Relaxed surfaces of LaIr2Ge2 (P4/nmm)

Miller indices refer to the conventional cell with roughly a = 4.3 Å, c = 10.1 Å. A slab's termination, or an adsorbate's site, needn't be the most stable one. Unless it was free, the lattice is the bulk crystal's, which may come from another functional.

A (100) slab (12 Ge, 12 Ir and 6 La atoms), relaxed in r2SCAN:
30
Lattice="4.2926 0 0 0 10.1503 0 0 0 26.3715" pbc="T T F"
Ge 3.219 4.909 7.62
Ge 1.073 1.104 7.732
Ir 1.073 3.626 7.724
La 1.073 7.836 7.963
Ir 3.219 0.035 8.198
Ir 3.219 6.329 9.738
Ge 1.073 5.022 9.787
La 3.219 2.547 9.87
Ir 1.073 10.078 10.111
Ge 3.219 8.784 10.156
Ir 1.073 3.878 12.036
Ge 3.219 5.135 12.031
Ge 1.073 1.364 12.143
Ir 3.219 0.035 12.169
La 1.073 7.471 12.16
La 3.219 2.679 14.211
Ge 3.219 8.786 14.229
Ir 1.073 10.115 14.202
Ge 1.073 5.015 14.341
Ir 3.219 6.272 14.335
Ge 1.073 1.366 16.215
Ir 3.219 0.072 16.26
La 1.073 7.603 16.502
Ir 1.073 3.821 16.634
Ge 3.219 5.128 16.585
Ir 1.073 10.116 18.173
La 3.219 2.314 18.409
Ir 3.219 6.524 18.648
Ge 3.219 9.047 18.639
Ge 1.073 5.241 18.751

A (112) slab (16 Ge, 16 Ir and 8 La atoms), relaxed in r2SCAN:
40
Lattice="6.0707 0 0 0 11.8271 0 0 0 24.7407" pbc="T T F"
Ge 0 10.629 7.937
Ir 0 4.881 8.081
Ge 1.443 2.925 8.215
Ge 4.627 2.925 8.215
La 3.035 6.096 8.425
La 3.035 11.69 8.455
Ir 1.501 8.926 8.778
Ir 4.57 8.926 8.778
Ir 0 1.044 8.924
Ge 0 7.035 9.167
Ir 3.035 3.228 10.121
Ge 3.035 9.15 10.649
Ge 1.512 1.318 10.913
Ge 4.559 1.318 10.913
La 0 4.235 10.911
Ir 1.525 7.172 11.152
Ir 4.546 7.172 11.152
La 0 10.204 11.209
Ge 3.035 5.244 11.625
Ir 3.035 11.348 11.801
Ir 0 1.401 12.94
Ge 0 7.505 13.116
La 3.035 2.544 13.531
Ir 1.511 5.576 13.589
Ir 4.56 5.576 13.589
La 3.035 8.513 13.83
Ge 1.524 11.431 13.827
Ge 4.547 11.431 13.827
Ge 0 3.599 14.092
Ir 0 9.52 14.62
Ge 3.035 5.714 15.574
Ir 3.035 11.704 15.817
Ir 1.535 3.823 15.962
Ir 4.536 3.823 15.962
La 0 1.059 16.286
La 0 6.653 16.316
Ge 1.592 9.823 16.526
Ge 4.479 9.823 16.526
Ir 3.035 7.867 16.66
Ge 3.035 2.119 16.804

A (101) slab (12 Ge, 12 Ir and 6 La atoms), relaxed in r2SCAN:
30
Lattice="4.2926 0 0 0 11.0206 0 0 0 27.5495" pbc="T T F"
La 3.219 6.169 8.162
Ge 3.219 2.796 8.727
Ir 1.073 3.958 9.161
Ir 1.073 8.09 9.225
Ge 3.219 9.31 9.214
Ir 3.219 0.667 10.101
Ge 1.073 6.019 10.481
Ge 1.073 1.793 10.645
Ir 3.219 7.224 10.95
La 3.219 3.989 11.786
La 1.073 9.678 11.772
Ge 3.219 0.849 12.673
Ir 1.073 6.447 12.87
Ir 1.073 2.025 13.176
Ge 3.219 7.687 13.385
Ge 1.073 4.323 14.165
Ir 3.219 9.984 14.373
Ir 3.219 5.563 14.679
Ge 1.073 0.14 14.877
La 3.219 2.331 15.777
La 1.073 8.02 15.763
Ir 1.073 4.785 16.599
Ge 3.219 10.217 16.905
Ge 3.219 5.99 17.069
Ir 1.073 0.321 17.448
Ge 1.073 2.699 18.335
Ir 3.219 3.919 18.324
Ir 3.219 8.051 18.389
Ge 1.073 9.214 18.823
La 1.073 5.84 19.388

A (001) slab (8 Ge, 8 Ir and 4 La atoms), relaxed in r2SCAN with the first 10 atoms held:
20
Lattice="4.2926 0 0 0 4.2926 0 0 0 34.6542" pbc="T T F"
La 1.073 1.073 12.77
Ge 3.219 3.219 14.056
Ir 3.219 1.073 15.37
Ir 1.073 3.219 15.37
Ge 1.073 1.073 16.684
La 3.219 3.219 17.97
Ir 1.073 1.073 19.16
Ge 3.219 1.073 20.445
Ge 1.073 3.219 20.445
Ir 3.219 3.219 21.73
La 3.219 3.219 8
Ir 1.073 1.073 8.987
Ge 3.219 1.073 10.29
Ge 1.073 3.219 10.29
Ir 3.219 3.219 11.554
La 1.073 1.073 22.986
Ge 3.219 3.219 24.235
Ir 3.219 1.073 25.485
Ir 1.073 3.219 25.485
Ge 1.073 1.073 26.704

A (103) slab (16 Ge, 16 Ir and 8 La atoms), relaxed in r2SCAN:
40
Lattice="4.2926 0 0 0 16.3972 0 0 0 24.9403" pbc="T T F"
Ge 3.219 5.934 7.669
Ir 3.219 3.509 8.128
Ge 1.073 11.372 8.253
Ir 1.073 13.799 8.366
La 3.219 8.976 8.529
La 1.073 0.834 8.614
Ir 1.073 6.686 8.643
Ge 3.219 14.761 8.795
Ge 1.073 4.134 9.048
Ir 3.219 12.095 9.277
Ge 3.219 2.406 10.333
Ir 1.073 10.454 10.599
Ge 1.073 7.981 10.77
Ir 3.219 16.337 10.768
La 3.219 5.572 11.058
La 1.073 13.788 11.182
Ir 1.073 3.127 11.361
Ge 3.219 11.282 11.596
Ir 3.219 8.783 11.818
Ge 1.073 0.643 11.861
Ir 1.073 7.155 13.122
Ge 3.219 15.295 13.079
Ge 1.073 4.656 13.344
Ir 3.219 12.811 13.579
La 3.219 2.15 13.758
La 1.073 10.365 13.883
Ge 3.219 7.957 14.171
Ir 1.073 15.998 14.172
Ir 3.219 5.484 14.342
Ge 1.073 13.532 14.608
Ir 1.073 3.842 15.664
Ge 3.219 11.804 15.892
Ge 1.073 1.177 16.145
Ir 3.219 9.252 16.298
La 3.219 15.104 16.326
La 1.073 6.962 16.411
Ir 3.219 2.139 16.574
Ge 3.219 4.566 16.687
Ir 1.073 12.429 16.812
Ge 1.073 10.004 17.271

A (102) slab (16 Ge, 16 Ir and 8 La atoms), relaxed in r2SCAN with the first 13 atoms held:
40
Lattice="4.2926 0 0 0 13.2941 0 0 0 28.7499" pbc="T T F"
Ge 3.219 0.41 12.736
La 3.219 3.686 12.696
Ir 3.219 7.057 12.736
Ir 3.219 11.337 13.545
Ir 1.073 1.391 13.566
Ir 1.073 5.671 14.375
La 1.073 9.042 14.415
Ge 1.073 12.318 14.375
Ge 1.073 3.282 15.165
Ge 3.219 6.674 15.223
La 3.219 0.913 15.973
Ir 3.219 4.285 16.014
Ge 3.219 10.932 16.014
La 1.073 1.262 8.148
Ir 1.073 11.252 8.343
Ge 3.219 12.259 8.626
Ge 1.073 8.839 8.711
Ge 3.219 3.388 9.241
La 3.219 6.529 9.536
Ir 3.219 9.761 9.561
Ir 1.073 4.269 10.13
Ir 3.219 1.012 10.207
Ge 1.073 1.905 11.147
La 1.073 11.869 11.117
Ir 1.073 8.398 11.185
Ge 1.073 6.018 11.91
Ge 3.219 9.438 11.979
Ir 3.219 8.537 16.896
Ir 1.073 11.789 16.922
Ir 1.073 2.955 17.602
La 1.073 6.176 17.654
Ge 1.073 9.43 17.739
Ge 1.073 0.452 18.498
Ge 3.219 3.853 18.506
Ir 3.219 1.457 18.821
La 3.219 11.386 19.187
Ge 3.219 8.126 19.36
Ir 3.219 5.783 20.043
Ir 1.073 8.967 20.148
Ge 1.073 6.547 20.896

A (201) slab (20 Ge, 20 Ir and 10 La atoms), relaxed in r2SCAN:
50
Lattice="4.2926 0 0 0 20.7494 0 0 0 27.1634" pbc="T T F"
La 1.073 2.611 8.097
Ge 3.219 5.23 8.196
Ir 1.073 6.371 8.632
Ge 1.073 8.806 9.168
Ge 3.219 0.781 9.502
Ir 1.073 20.465 9.635
Ir 3.219 9.694 9.911
Ir 3.219 3.328 9.967
La 1.073 11.967 10.072
Ge 3.219 14.599 10.249
Ge 1.073 4.624 10.415
Ir 1.073 15.86 10.543
Ge 1.073 18.362 10.921
La 3.219 6.945 11.01
Ir 3.219 19.635 11.316
Ir 1.073 9.359 11.831
La 1.073 1.553 11.88
Ge 3.219 10.58 12.145
Ir 3.219 13.027 12.301
Ge 1.073 14.272 12.449
Ge 3.219 3.892 12.502
La 3.219 16.666 12.722
Ir 1.073 5.151 12.841
Ir 1.073 19.204 13.303
Ge 1.073 7.543 13.538
Ge 3.219 20.473 13.625
Ir 3.219 8.812 13.86
Ir 3.219 2.115 14.323
La 1.073 11.35 14.441
Ge 1.073 3.374 14.662
Ge 3.219 13.744 14.714
Ir 1.073 14.989 14.863
Ge 1.073 17.436 15.019
La 3.219 5.714 15.283
Ir 3.219 18.657 15.332
Ir 1.073 8.381 15.848
La 1.073 0.321 16.153
Ge 3.219 9.654 16.242
Ir 3.219 12.156 16.62
Ge 3.219 2.643 16.748
Ge 1.073 13.417 16.914
La 3.219 16.049 17.091
Ir 1.073 3.939 17.196
Ir 1.073 18.322 17.253
Ir 3.219 7.551 17.528
Ge 1.073 6.485 17.661
Ge 3.219 19.21 17.995
Ir 3.219 0.896 18.531
Ge 1.073 2.036 18.967
La 3.219 4.656 19.066

A (104) slab (20 Ge, 20 Ir and 10 La atoms), relaxed in r2SCAN with the first 15 atoms held:
50
Lattice="4.2926 0 0 0 19.9462 0 0 0 26.6149" pbc="T T F"
Ir 3.219 4.241 12.203
Ge 3.219 6.758 12.242
Ir 3.219 11.713 12.189
Ge 3.219 14.215 12.203
La 1.073 9.26 12.257
La 3.219 17.322 13.241
Ir 1.073 2.394 13.295
Ge 1.073 12.367 13.295
Ir 1.073 14.869 13.309
Ge 1.073 19.824 13.256
Ir 3.219 0.546 14.387
Ge 3.219 3.062 14.426
La 1.073 5.565 14.441
Ir 3.219 8.018 14.373
Ge 3.219 10.519 14.387
Ge 3.219 1.881 7.77
Ir 3.219 19.341 7.925
La 1.073 16.889 8.083
Ir 1.073 2.526 8.817
Ge 1.073 7.209 8.943
Ge 1.073 19.932 8.924
La 3.219 4.809 8.953
Ir 1.073 9.595 9.392
Ir 3.219 7.811 10.05
Ge 3.219 10.473 9.998
Ir 3.219 15.512 10.01
Ge 3.219 18.013 10
La 1.073 12.941 10.168
La 3.219 1.116 11.106
Ge 1.073 3.547 11.075
Ge 1.073 16.075 11.117
Ir 1.073 18.596 11.074
Ir 1.073 6.022 11.175
Ge 1.073 16.188 15.407
Ge 1.073 8.614 15.527
Ir 1.073 11.114 15.528
La 3.219 13.65 15.481
Ir 1.073 18.707 15.457
Ir 3.219 16.88 16.475
La 1.073 1.875 16.551
Ge 3.219 6.737 16.572
Ge 3.219 19.301 16.586
Ir 3.219 4.118 16.687
La 3.219 9.97 17.508
Ir 1.073 7.229 17.565
Ir 1.073 15.051 17.56
Ge 1.073 4.773 17.738
Ge 1.073 12.475 17.657
Ir 3.219 13.289 18.379
Ge 3.219 15.711 18.613

A (111) slab (32 Ge, 32 Ir and 16 La atoms), relaxed in r2SCAN:
80
Lattice="11.0206 0 0 -3.344 11.6718 0 0 0 27.2724" pbc="T T F"
Ge 3.314 2.77 7.903
Ge 0.941 11.059 7.894
Ge 9.077 5.751 8.167
Ge 0.022 0.011 8.307
Ir 2.373 0.668 8.611
La 0.125 3.324 8.635
La -1.488 8.909 8.625
Ir 0.293 6.401 8.856
Ir 9.153 1 9.519
Ir 8.188 3.934 9.523
Ir 7.371 6.842 9.526
Ir 6.639 9.834 9.522
Ir 3.862 4.348 9.587
Ir 2.274 10.042 9.575
La 5.937 1.689 9.845
La 4.301 7.553 9.807
Ge 4.495 10.751 10.337
Ge 6.102 4.914 10.389
Ge 2.642 2.318 10.544
Ge 1.83 5.318 10.521
Ge 1.034 8.147 10.507
Ge 0.141 11.099 10.538
Ge 9.362 2.682 11.262
Ge 7.704 8.522 11.275
La -1.315 5.939 11.39
La 0.374 0.105 11.458
Ir 0.702 3.361 11.767
Ir -0.955 9.196 11.764
Ir 8.088 0.723 12.228
Ir 7.234 3.651 12.237
Ir 6.407 6.578 12.246
Ir 5.583 9.503 12.237
Ir 3.759 1.072 12.398
Ir 2.09 6.921 12.46
La 4.001 4.291 12.784
La 2.341 10.157 12.774
Ge 6.021 1.723 13.234
Ge 4.361 7.569 13.225
Ge 0.883 5.033 13.62
Ge 0.07 7.875 13.621
Ge 1.778 2.044 13.653
Ge -0.753 10.874 13.651
Ge 7.66 5.354 14.038
Ge 5.976 11.18 14.048
La 9.681 2.787 14.488
La 7.996 8.592 14.499
Ir 0.57 0.156 14.812
Ir -1.098 6.005 14.874
Ir 7.274 0.5 15.026
Ir 6.447 3.426 15.035
Ir 5.594 6.354 15.044
Ir 4.754 9.246 15.036
Ir 1.959 3.716 15.506
Ir 0.272 9.553 15.509
La 2.287 6.972 15.814
La 3.976 1.138 15.882
Ge 4.319 4.395 16.01
Ge 2.634 10.227 15.998
Ge 0.019 4.759 16.728
Ge -0.824 7.65 16.734
Ge 0.831 1.759 16.751
Ge -1.717 10.602 16.765
Ge 7.58 2.163 16.883
Ge 5.842 7.998 16.935
La 7.744 5.388 17.427
La 6.036 11.196 17.465
Ir 6.31 0.235 17.747
Ir 9.82 2.729 17.686
Ir 5.493 3.143 17.749
Ir 8.064 8.707 17.698
Ir 4.528 6.078 17.753
Ir 3.698 8.915 17.75
Ir 2.368 0.676 18.416
La 2.536 3.753 18.638
La 0.804 9.84 18.648
Ir 0.288 6.409 18.661
Ge 2.639 7.066 18.966
Ge 4.604 1.326 19.105
Ge -0.653 4.307 19.37
Ge -1.624 7.69 19.378

A (113) slab (20 Ge, 20 Ir and 10 La atoms), relaxed in r2SCAN with the first 20 atoms held:
50
Lattice="6.0707 0 0 3.0353 13.6363 0 0 0 26.6853" pbc="T T F"
Ge 3.035 7.52 11.228
Ir 1.518 5.529 11.481
Ir 4.553 5.529 11.481
Ge 3.035 3.537 11.733
La 6.071 8.477 12.087
Ir 3.035 13.303 12.339
Ge 4.553 11.333 12.61
Ge 7.588 11.333 12.61
Ir 3.035 9.363 12.882
La 3.035 0.553 13.133
Ge 6.071 5.493 13.488
Ir 1.518 3.502 13.74
Ir 4.553 3.502 13.74
Ge 6.071 1.51 13.992
La 3.035 6.45 14.347
Ir 6.071 11.276 14.598
Ge 4.553 9.306 14.87
Ge 7.588 9.306 14.87
Ir 6.071 7.336 15.141
La 3.035 12.162 15.393
Ge 1.504 1.848 8.032
Ge 4.566 1.849 8.033
Ir 6.071 3.745 8.054
Ir 3.035 13.614 8.415
La 3.035 4.933 8.656
Ge 6.07 9.561 9.044
Ir 4.617 7.65 9.426
Ir 7.525 7.65 9.426
Ge 6.071 5.691 9.482
La 3.035 10.51 9.789
Ir 3.035 1.856 9.94
Ge 4.57 13.458 10.312
Ge 7.571 13.458 10.312
Ir 6.071 11.501 10.566
La 6.071 2.704 10.863
Ge 3.035 3.469 15.713
Ir 1.486 1.567 15.964
Ir 4.585 1.567 15.964
Ge 6.071 13.173 16.183
La 6.071 4.482 16.632
Ir 3.036 9.215 16.932
Ir 3.034 5.279 17.242
Ge 4.541 7.27 17.241
Ge 7.599 7.271 17.24
La 6.071 10.237 17.627
Ge 6.071 1.483 18.007
Ir 4.472 13.11 18.017
Ir 7.67 13.11 18.017
Ge 3.036 11.177 18.416
La 3.036 2.033 18.577
